Relaxed structures: P4/nmm PbBrF(001) on Fm-3m CrN(100)

2 cells of PbBrF(001) on 2 of CrN(100), with [1-10] along [01-1]; the film is strained by +1.1% and −2.3% in the plane and +1.3% along its normal. The learned potential PET-MAD placed the film on the substrate, for up to three pairs of terminations. DFT then relaxed up to 6 Å on each side of the interface, with the rest of the substrate held and the rest of the film rigid, and the same atoms of each slab alone.

The interface (12 Br, 44 Cr, 12 F, 44 N and 12 Pb atoms), relaxed in r2SCAN+rVV10:
124
Lattice="0 5.7655 0 -5.9706 0 0 0 0 60.48" pbc="T T F"
N -4.478 0.397 7.919
N -1.493 0.397 7.919
Cr -2.985 1.839 7.919
Cr 0 1.839 7.919
N -4.478 3.28 7.919
N -1.493 3.28 7.919
Cr -2.985 4.721 7.919
Cr 0 4.721 7.919
Cr -4.478 0.502 9.992
Cr -1.493 0.502 9.992
N -2.985 1.943 9.992
N 0 1.943 9.992
Cr -4.478 3.385 9.992
Cr -1.493 3.385 9.992
N -2.985 4.826 9.992
N 0 4.826 9.992
N -4.478 0.606 12.064
N -1.493 0.606 12.064
Cr -2.985 2.048 12.064
Cr 0 2.048 12.064
N -4.478 3.489 12.064
N -1.493 3.489 12.064
Cr -2.985 4.93 12.064
Cr 0 4.93 12.064
Cr -4.478 0.711 14.136
Cr -1.493 0.711 14.136
N -2.985 2.152 14.136
N 0 2.152 14.136
Cr -4.478 3.593 14.136
Cr -1.493 3.593 14.136
N -2.985 5.035 14.136
N 0 5.035 14.136
N -4.478 0.815 16.209
N -1.493 0.815 16.209
Cr -2.985 2.256 16.209
Cr 0 2.256 16.209
N -4.478 3.698 16.209
N -1.493 3.698 16.209
Cr -2.985 5.139 16.209
Cr 0 5.139 16.209
Cr -4.478 0.919 18.281
Cr -1.493 0.919 18.281
N -2.985 2.361 18.281
N 0 2.361 18.281
Cr -4.478 3.802 18.281
Cr -1.493 3.802 18.281
N -2.985 5.244 18.281
N 0 5.244 18.281
N -4.478 1.024 20.354
N -1.493 1.024 20.354
Cr -2.985 2.465 20.354
Cr 0 2.465 20.354
N -4.478 3.906 20.354
N -1.493 3.906 20.354
Cr -2.985 5.348 20.354
Cr 0 5.348 20.354
Cr -4.478 1.128 22.426
Cr -1.493 1.128 22.426
N -2.985 2.57 22.426
N 0 2.57 22.426
Cr -4.478 4.011 22.426
Cr -1.493 4.011 22.426
N -2.985 5.452 22.426
N 0 5.452 22.426
N -4.479 1.232 24.484
N -1.493 1.232 24.484
Cr -2.986 2.67 24.503
Cr -0.001 2.674 24.487
N -4.478 4.114 24.484
N -1.494 4.114 24.484
Cr -2.986 5.557 24.487
Cr -0.001 5.553 24.503
Cr -4.48 1.344 26.576
Cr -1.492 1.344 26.576
N -2.986 2.77 26.602
N -0.001 2.762 26.586
Cr -4.478 4.227 26.576
Cr -1.495 4.227 26.576
N -2.986 5.645 26.586
N -0.001 5.653 26.602
Cr -2.987 0.013 28.549
Cr -0.001 2.896 28.549
Cr -0.002 0.004 28.639
N -4.481 1.436 28.608
N -1.493 1.437 28.608
Cr -2.987 2.887 28.64
N -4.478 4.32 28.608
N -1.496 4.319 28.608
Br -2.996 2.863 31.514
Br -0.012 5.745 31.513
Pb -0.019 2.855 32.883
Pb -3.005 5.738 32.883
F -4.496 1.415 34.304
F -1.51 1.415 34.303
F -4.495 4.298 34.302
F -1.511 4.298 34.307
Pb -3.005 2.856 35.804
Pb -0.018 5.739 35.804
Br -0.018 2.856 36.981
Br -3.003 5.739 36.981
Br -3.003 2.856 39.272
Br -0.018 5.739 39.272
Pb -0.018 2.856 40.488
Pb -3.004 5.738 40.488
F -4.496 1.414 41.954
F -1.51 1.415 41.954
F -4.495 4.297 41.954
F -1.511 4.297 41.954
Pb -3.002 2.861 43.417
Pb -0.016 5.743 43.417
Br -0.018 2.856 44.631
Br -3.003 5.739 44.631
Br -3.003 2.856 46.922
Br -0.018 5.739 46.922
Pb -0.018 2.857 48.148
Pb -3.003 5.74 48.148
F -4.496 1.413 49.615
F -1.505 1.413 49.627
F -4.49 4.296 49.627
F -1.511 4.296 49.615
Pb -3.011 2.857 51.097
Pb -0.026 5.739 51.097
Br -0.012 2.847 52.398
Br -2.998 5.73 52.398

The strained slab of P4/nmm PbBrF(001) alone (12 Br, 12 F and 12 Pb atoms), relaxed in r2SCAN+rVV10:
36
Lattice="0 5.7655 0 -5.9706 0 0 0 0 34.56" pbc="T T F"
Br -2.999 2.852 6.883
Br -0.013 5.733 6.883
Pb -0.026 2.852 8.165
Pb -3.011 5.736 8.166
F -4.497 1.406 9.621
F -1.513 1.409 9.619
F -4.498 4.292 9.622
F -1.51 4.289 9.62
Pb -3.005 2.849 11.08
Pb -0.021 5.733 11.08
Br -0.019 2.849 12.303
Br -3.004 5.732 12.303
Br -3.004 2.849 14.594
Br -0.018 5.731 14.594
Pb -0.019 2.849 15.81
Pb -3.004 5.731 15.81
F -4.497 1.407 17.276
F -1.511 1.407 17.275
F -4.496 4.29 17.275
F -1.512 4.29 17.276
Pb -3.002 2.853 18.738
Pb -0.017 5.736 18.738
Br -0.019 2.849 19.953
Br -3.004 5.732 19.953
Br -3.004 2.849 22.244
Br -0.018 5.731 22.244
Pb -0.019 2.85 23.47
Pb -3.004 5.732 23.47
F -4.497 1.406 24.936
F -1.506 1.406 24.949
F -4.491 4.288 24.949
F -1.512 4.289 24.936
Pb -3.012 2.849 26.418
Pb -0.027 5.732 26.418
Br -0.013 2.84 27.719
Br -2.998 5.723 27.719
